Relaxed structures: amorphous Ti67Nb28N5

A learned potential made each cell by melting and quenching, and DFT then relaxed it at 0 K.

A cell of the glass, with its volume free (N5Nb29Ti69), relaxed in r2SCAN:
103
Lattice="12.0535 0 0 0 12.0535 0 0 0 12.0535" pbc="T T T"
Nb 1.401 2.801 0.041
Ti 3.569 7.541 0.046
Ti 1.244 9.696 0.064
Ti 9.795 9.748 0.32
Ti 10.38 2.128 0.529
Ti 10.669 4.986 0.534
Nb 5.5 0.496 0.796
Nb 3.272 4.761 0.803
Ti 1.136 6.648 0.855
Ti 11.376 11.649 1.319
Ti 2.555 11.682 1.285
Ti 8.2 11.875 1.31
Nb 7.765 2.561 1.571
Ti 5.381 10.004 1.836
Ti 3.536 2.002 2.046
Ti 7.926 5.559 2.004
Ti 5.544 4.074 2.172
Ti 5.385 6.989 2.228
Ti 9.89 7.426 2.182
Nb 7.719 8.942 2.247
Ti 0.819 4.126 2.269
Nb 2.917 9.13 2.376
Ti 0.561 1.586 2.506
Ti 0.082 8.845 2.714
Ti 10.086 3.896 2.883
N 2.378 0.643 3.052
Nb 2.718 6.625 3.176
Nb 9.986 10.79 3.222
Ti 6.139 1.463 3.45
N 6.37 5.584 3.381
Nb 11.835 6.17 3.404
Ti 9.336 1.361 3.454
Ti 3.195 3.961 3.636
Ti 1.072 11.192 3.651
Ti 7.048 11.039 3.864
Ti 3.912 11.508 3.908
Ti 7.414 4.004 4.215
Nb 7.342 7.138 4.49
Ti 4.957 8.781 4.525
Ti 9.613 8.731 4.584
Ti 2.22 1.667 4.808
Ti 4.959 5.683 4.883
Ti 11.963 3.613 4.953
Ti 1.959 8.677 4.95
Ti 9.626 5.688 5.075
Nb 11.633 0.792 5.303
Ti 1.903 5.282 5.377
Ti 4.948 2.782 5.497
Ti 9.143 11.698 5.805
Ti 9.555 2.955 5.895
Ti 11.982 7.038 5.985
Ti 11.493 9.956 6.048
Ti 5.45 0.076 6.228
Nb 7.339 1.905 6.216
Ti 2.012 11.074 6.22
Ti 7.261 9.782 6.293
N 9.382 9.617 6.378
Nb 7.598 4.884 6.822
Nb 3.251 6.961 6.869
Ti 3.024 3.51 6.975
Nb 6.051 7.354 6.972
Ti 8.968 7.64 7.159
Nb 4.236 9.701 7.312
Nb 0.499 2.539 7.431
Ti 3.066 0.902 7.593
Ti 10.554 4.735 7.58
Ti 1.304 8.798 7.637
N 6.045 10.78 7.692
Ti 5.008 5.004 7.922
Ti 9.863 1.228 8.06
Ti 1.26 5.44 8.099
Ti 9.55 10.336 8.248
Nb 0.077 11.969 8.19
Ti 7.542 0.009 8.302
Nb 5.275 2.364 8.491
Nb 11.233 7.37 8.615
Ti 8.026 3.281 8.93
Nb 6.669 9.18 8.95
Ti 5.113 11.804 9.24
Ti 7.2 6.186 9.343
Ti 4.398 7.752 9.431
Ti 2.321 10.752 9.394
Ti 2.244 2.708 9.484
Nb 11.084 2.857 9.895
Ti 9.806 5.416 9.946
Ti 11.654 9.88 9.936
Ti 9.118 8.471 10.007
Nb 3.278 5.223 10.15
Nb 1.632 7.804 10.08
Nb 9.722 0.015 10.592
Ti 0.531 5.075 10.62
Ti 7.233 1.29 10.813
Nb 0.559 0.487 11.013
Ti 3.471 0.902 11.089
Ti 7.324 10.658 11.124
Ti 4.136 10.124 11.308
Ti 5.232 3.074 11.369
N 2.325 11.285 11.351
Ti 8.167 3.99 11.538
Nb 5.676 5.645 11.637
Nb 11.309 7.606 11.682
Ti 6.196 8.286 11.738
Nb 8.519 6.938 11.927

A cell of the glass, with its volume free (N5Nb27Ti65), relaxed in r2SCAN:
97
Lattice="11.7954 0 0 0 11.7954 0 0 0 11.7954" pbc="T T T"
Ti 7.692 2.101 0.116
Ti 6.019 6.926 0.179
N 9.392 3.393 0.319
Nb 3.063 7.838 0.345
Ti 10.66 1.817 0.476
Ti 11.024 4.739 0.486
Nb 8.187 5.132 0.592
Ti 10.105 10.603 0.843
Ti 6.542 10.974 0.889
Ti 2.687 4.491 0.969
Nb 2.088 1.373 1.094
Ti 5.721 4.114 1.255
Ti 9.831 7.268 1.409
Ti 5.142 1.317 1.505
Nb 1.569 9.988 1.623
Ti 4.835 9.111 1.663
Ti 0.936 6.693 1.939
Ti 9.118 3.322 2.341
Ti 8.552 0.536 2.37
Nb 0.611 3.263 2.364
Ti 4.177 6.277 2.44
Nb 11.7 0.334 2.72
Ti 8.014 9.242 2.736
Nb 3.477 11.353 2.943
Ti 3.808 3.239 3.077
Nb 7.254 6.157 3.084
Nb 11.275 8.938 3.082
Ti 10.626 5.419 3.308
Ti 6.717 2.526 3.407
Nb 2.589 8.427 3.515
Ti 6.381 11.422 3.782
Nb 1.772 4.996 4.071
Ti 5.52 8.388 4.106
N 7.452 7.921 4.24
Ti 1.86 1.572 4.278
Ti 10.663 2.581 4.367
Nb 9.813 10.821 4.393
Ti 9.393 7.495 4.712
Ti 5.646 4.734 4.759
Ti 1.177 10.555 4.852
Ti 4.629 1.192 5.023
Ti 8.394 4.44 5.056
Ti 0.449 7.388 5.1
Ti 8.39 1.14 5.151
Ti 3.718 6.65 5.201
Ti 4.11 10.36 5.457
Ti 7.616 9.621 5.606
Ti 3.521 3.507 5.953
Nb 10.899 5.247 6.01
Ti 7.055 6.892 6.112
Nb 11.387 0.643 6.161
Nb 0.873 3.341 6.153
Ti 6.538 2.591 6.343
N 8.662 8.16 6.612
Nb 10.531 9.273 6.57
Ti 2.562 0.89 6.878
Ti 2.22 8.734 6.883
Nb 9.727 2.862 7.134
Ti 1.847 5.847 7.14
Nb 5.121 8.461 7.086
N 3.483 7.074 7.152
Ti 6.161 11.498 7.364
Ti 4.701 5.343 7.518
Ti 8.966 11.401 7.568
Ti 9.491 6.641 7.652
Nb 7.668 4.508 7.813
Nb 0.604 10.966 8.074
Ti 4.779 2.243 8.346
Ti 3.848 10.611 8.274
Ti 0.189 7.652 8.384
Nb 7.879 8.917 8.462
Nb 0.392 2.129 8.567
Nb 2.587 3.693 8.718
Ti 7.591 1.811 8.846
Ti 11.449 4.857 8.798
Ti 6.051 6.744 9.067
Nb 3.385 7.441 9.233
Nb 10.278 0.853 9.507
Ti 2.603 0.827 9.738
Ti 10.334 9.69 9.714
Ti 1.871 9.554 9.845
Ti 9.357 3.613 10.111
Ti 8.293 6.36 10.08
Ti 5.61 0.401 10.224
Ti 6.431 4.024 10.222
N 6.95 7.99 10.313
Ti 5.42 9.348 10.416
Ti 10.573 6.83 10.535
Ti 8.254 11.394 10.535
Nb 4.135 5.202 10.605
Ti 1.401 6.098 10.617
Ti 1.067 3.099 11.039
Ti 4.104 2.58 11.184
Nb 0.471 11.562 11.219
Ti 8.211 8.843 11.554
Ti 0.247 8.531 11.743
Ti 3.566 11.047 11.783

A cell of the glass, with its volume free (N5Nb29Ti69), relaxed in r2SCAN:
103
Lattice="12.0617 0 0 0 12.0617 0 0 0 12.0617" pbc="T T T"
Ti 9.784 8.824 0.216
Nb 5.942 3.377 0.257
Ti 2.046 6.307 0.308
Nb 10.151 4.657 0.621
Nb 11.012 1.688 0.654
Ti 5.043 6.128 0.679
Ti 7.999 6.315 0.788
Ti 8.899 11.621 0.851
Nb 8.464 2.647 1.04
Ti 3.716 8.673 1.004
Ti 6.658 8.675 1.172
Ti 1.747 1.932 1.412
Nb 11.908 11.422 1.432
Ti 5.095 11.083 1.499
Ti 11.219 6.819 1.559
Ti 0.745 8.91 1.742
Nb 0.629 4.385 1.857
N 6.518 6.758 2.076
Ti 4.65 2.209 2.278
Ti 6.939 0.824 2.391
Ti 3.438 4.621 2.428
Ti 10.061 9.109 2.7
Nb 2.722 12.001 2.695
Ti 6.72 4.766 2.771
Ti 1.958 6.874 3.075
Ti 7.787 10.431 3.14
Ti 4.91 7.202 3.238
Ti 9.671 5.376 3.311
Nb 10.31 2.966 3.406
Nb 9.845 0.247 3.466
Ti 2.86 9.526 3.528
Ti 7.836 7.434 3.558
Nb 0.379 1.194 3.844
N 1.071 8.6 3.784
Nb 5.477 9.853 3.873
Ti 0.133 10.404 4.097
Ti 2.758 2.44 4.272
Ti 0.726 4.643 4.342
Ti 7.539 2.25 4.371
Ti 11.526 7.48 4.375
Ti 5.04 0.523 4.472
Ti 5.114 3.718 4.811
Nb 3.299 5.919 5.119
Ti 9.592 9.937 5.262
Nb 7.884 4.509 5.476
Ti 2.437 11.531 5.552
Ti 7.689 11.802 5.59
Ti 5.889 6.496 5.774
Ti 1.615 8.59 5.826
Nb 7.056 9.023 5.845
Ti 10.572 4.457 5.901
Ti 4.149 8.791 5.915
Nb 9.126 6.911 5.959
Ti 9.679 1.708 6.126
Nb 0.552 2.711 6.196
Ti 11.6 11.775 6.317
Ti 0.772 5.991 6.738
Ti 4.18 1.843 6.847
Nb 11.251 8.907 6.891
Ti 5.051 11.287 6.885
Nb 2.914 4.181 6.964
Ti 7.003 1.788 7.161
Ti 5.777 4.31 7.521
Ti 1.681 0.924 7.765
Ti 3.694 6.937 7.883
Nb 9.415 11.452 8.049
N 5.387 0.817 8.141
Nb 8.839 3.846 8.089
Nb 7.189 6.379 8.139
Ti 8.334 8.888 8.077
Ti 10.404 6.303 8.211
Ti 2.883 9.903 8.212
Nb 5.495 8.963 8.443
Ti 0.019 3.931 8.565
Nb 0.932 7.912 8.723
Ti 11.135 1.369 8.817
N 0.266 5.936 8.786
Ti 0.395 10.917 8.888
Ti 6.727 11.676 9.013
Ti 3.769 0.16 9.322
Ti 2.711 2.846 9.3
Ti 10.498 8.949 9.54
Ti 5.589 2.348 9.567
Ti 2.084 5.474 9.606
Nb 4.784 5.272 9.958
Nb 8.461 1.37 10.295
Ti 8.864 6.888 10.324
Ti 7.389 4.565 10.433
Ti 3.222 8.112 10.417
Nb 10.131 3.47 10.454
Ti 6.15 7.59 10.673
Ti 7.873 9.862 10.696
Ti 1.101 0.906 10.775
Ti 11.628 6.314 10.758
Nb 10.579 11.384 10.874
Ti 4.975 10.17 11.004
Ti 0.524 9.171 11.135
Ti 0.69 3.719 11.378
Ti 6.488 0.525 11.699
N 7.93 8.039 11.731
Nb 3.372 3.71 11.81
Ti 3.882 0.976 11.873
Nb 2.42 10.866 12.052

A cell of the glass, with its volume free (N5Nb27Ti65), relaxed in r2SCAN:
97
Lattice="11.8145 0 0 0 11.8145 0 0 0 11.8145" pbc="T T T"
Ti 11.661 10.572 0.047
Ti 6.352 11.438 0.122
Nb 11.67 1.951 0.228
Ti 8.96 0.096 0.275
Ti 6.857 4.181 0.482
Ti 11.161 7.633 0.506
Ti 7.189 8.478 0.538
N 1.003 6.579 1.064
Ti 11.675 4.788 1.287
Ti 1.962 8.541 1.262
Nb 2.402 2.644 1.55
Nb 2.794 5.56 1.643
Nb 9.45 9.413 1.651
Ti 7.267 1.767 1.778
Ti 8.841 6.001 1.782
Ti 1.745 11.792 1.821
Ti 5.71 6.271 1.974
Nb 4.909 9.334 2.131
Ti 10.582 0.288 2.327
Ti 4.91 3.117 2.261
Nb 4.694 0.337 2.443
Nb 9.521 3.223 2.692
Nb 0.159 9.682 2.86
Ti 7.482 11.108 2.856
Ti 0.653 6.942 3.044
Nb 0.238 2.419 3.083
Ti 7.294 8.216 3.271
Ti 7.022 4.174 3.393
Ti 3.301 7.515 3.725
Ti 9.995 7.633 3.756
Ti 1.777 4.502 3.871
Ti 2.659 10.35 4.046
Ti 2.822 1.447 4.246
Ti 4.422 4.853 4.192
Ti 6.388 1.564 4.436
Ti 9.131 1.083 4.452
Ti 10.931 5.027 4.524
Nb 5.382 10.107 4.603
Nb 9.646 10.204 4.568
Ti 0.185 11.733 4.662
Nb 8.26 5.996 4.774
Nb 5.547 7.163 5.163
Ti 1.393 6.547 5.639
Ti 8.853 3.482 5.679
Ti 11.338 2.412 5.757
Ti 0.639 9.326 5.868
Ti 7.488 11.237 5.924
Ti 7.917 8.34 5.992
Ti 4.671 2.838 6.16
N 3.151 1.525 6.321
Nb 1.938 3.303 6.309
Ti 4.574 0.057 6.438
Ti 10.665 7.354 6.418
Ti 6.489 4.632 6.526
Nb 3.52 8.776 6.47
Ti 3.783 5.612 6.648
Ti 1.671 0.207 6.756
Ti 10.008 0.517 7.164
Ti 11.627 4.917 7.375
Ti 7.076 1.948 7.528
N 8.077 3.796 7.509
Ti 5.939 9.627 7.453
Nb 9.706 9.798 7.476
N 11.569 8.806 7.655
Nb 9.033 5.781 7.798
Ti 6.246 6.856 7.864
Ti 1.451 7.667 8.066
Ti 3.164 1.751 8.435
Ti 9.576 2.978 8.539
Ti 3.18 10.373 8.613
N 8.626 1.208 8.704
Ti 0.423 2.153 8.665
Ti 2.227 4.671 8.717
Ti 0.306 10.408 8.805
Nb 4.91 3.795 8.934
Ti 8.017 8.274 8.878
Nb 3.884 7.126 9.056
Ti 7.771 11.198 9.069
Ti 5.19 0.279 9.413
Ti 7.417 4.374 9.403
Nb 11.001 7.567 9.364
Nb 10.283 0.595 9.99
Ti 5.528 9.285 10.028
Ti 11.288 4.541 10.188
Nb 7.379 1.829 10.416
Nb 1.82 0.467 10.521
Nb 1.874 9.082 10.552
Nb 6.385 6.529 10.694
Ti 9.39 9.47 10.69
Ti 9.138 6.293 10.822
Nb 1.94 3.412 10.892
Ti 1.591 6.383 10.939
Nb 4.221 4.909 11.344
Ti 4.507 1.851 11.612
Ti 9.297 3.269 11.691
Ti 4.15 7.72 11.783
Ti 3.778 10.863 11.758

A cell of the glass, with its volume free (N5Nb29Ti69), relaxed in r2SCAN:
103
Lattice="12.0615 0 0 0 12.0615 0 0 0 12.0615" pbc="T T T"
Ti 10.199 3.773 0.172
Ti 10.94 10.781 0.212
Nb 2.357 2.01 0.258
Ti 8.988 6.433 0.302
Ti 4.747 0.444 0.392
Nb 2.699 4.92 0.501
Ti 5.812 5.64 0.561
Ti 0.122 5.986 0.728
Ti 7.546 11.606 0.784
Ti 5.829 9.099 0.939
Ti 1.155 9.083 1.225
Ti 9.689 1.268 1.356
Nb 0.391 3.028 1.454
Ti 7.918 4.041 1.774
Ti 0.55 0.052 1.927
Ti 6.308 1.797 1.906
Nb 10.653 8.315 1.891
Ti 3.176 10.68 1.992
N 11.773 10.207 2.121
Ti 4.463 3.953 2.294
Ti 3.748 6.689 2.281
Nb 10.428 5.338 2.603
Ti 7.619 6.704 2.651
Ti 3.392 1.311 2.819
Nb 7.917 9.447 2.831
Ti 10.039 10.899 2.906
Ti 0.935 6.908 3.102
Ti 5.621 11.375 3.054
Ti 1.618 4.071 3.4
N 2.007 11.875 3.353
Ti 5.56 8.42 3.538
Ti 8.042 0.499 3.697
Ti 10.736 2.843 3.74
Ti 2.961 8.695 3.978
Ti 0.752 10.223 3.981
Ti 6.86 3.069 4.118
Ti 5.633 5.608 4.296
Ti 10.056 7.821 4.298
Ti 1.117 1.391 4.437
Ti 8.834 5.071 4.771
Nb 2.91 5.986 4.844
Ti 4.117 3.05 4.915
N 0.372 3.332 4.866
Ti 3.364 11.348 4.857
Ti 10.593 0.303 5.051
Ti 11.575 5.21 5.28
Ti 7.439 7.43 5.385
Nb 8.526 10.252 5.415
Ti 5.869 10.132 5.577
Ti 5.967 0.871 5.663
Nb 0.687 7.694 5.657
Ti 8.848 2.214 5.963
Nb 4.697 7.66 6.238
Ti 1.808 3.78 6.275
Ti 6.567 4.113 6.428
Ti 11.484 2.553 6.536
Nb 11.004 9.833 6.486
Nb 2.807 1.236 6.73
Ti 0.629 11.895 6.675
Ti 2.237 9.418 6.806
Nb 9.79 7.419 6.891
Nb 4.189 4.928 7.243
Ti 7.867 11.716 7.633
Ti 9.175 4.775 7.666
Ti 7.237 8.982 7.688
Ti 4.835 2.244 7.832
Ti 2.357 6.612 7.835
Ti 10.36 0.54 7.927
N 6.319 0.893 7.891
Ti 5.067 11.302 7.917
Ti 6.689 6.401 7.988
Ti 0.056 4.889 8.139
Ti 7.706 2.376 8.336
Ti 11.895 7.818 8.465
Nb 4.55 8.653 8.717
Nb 2.518 11.227 8.729
Ti 0.841 1.708 8.877
Nb 9.632 9.843 9.035
Ti 5.822 4.089 9.254
Nb 2.74 4.021 9.4
Ti 11.935 10.842 9.424
Ti 10.205 2.881 9.531
Ti 8.917 7.466 9.592
Ti 2.026 8.867 9.866
Ti 6.245 0.798 10.043
Ti 3.409 1.233 10.068
Nb 10.696 5.657 10.177
Nb 4.296 6.114 10.175
Nb 7.037 10.221 10.206
Ti 7.896 5.006 10.413
Ti 1.379 6.393 10.411
Nb 9.085 0.2 10.496
Nb 6.47 7.643 10.768
Nb 4.395 10.401 10.791
Ti 0.605 3.766 10.886
Nb 11.421 8.353 11.132
Ti 11.671 1.171 11.347
N 9.778 1.986 11.392
Nb 7.725 2.497 11.515
Nb 1.799 11.223 11.515
Ti 4.84 3.168 11.608
Nb 3.422 7.929 11.981
Nb 8.71 9.189 12.057
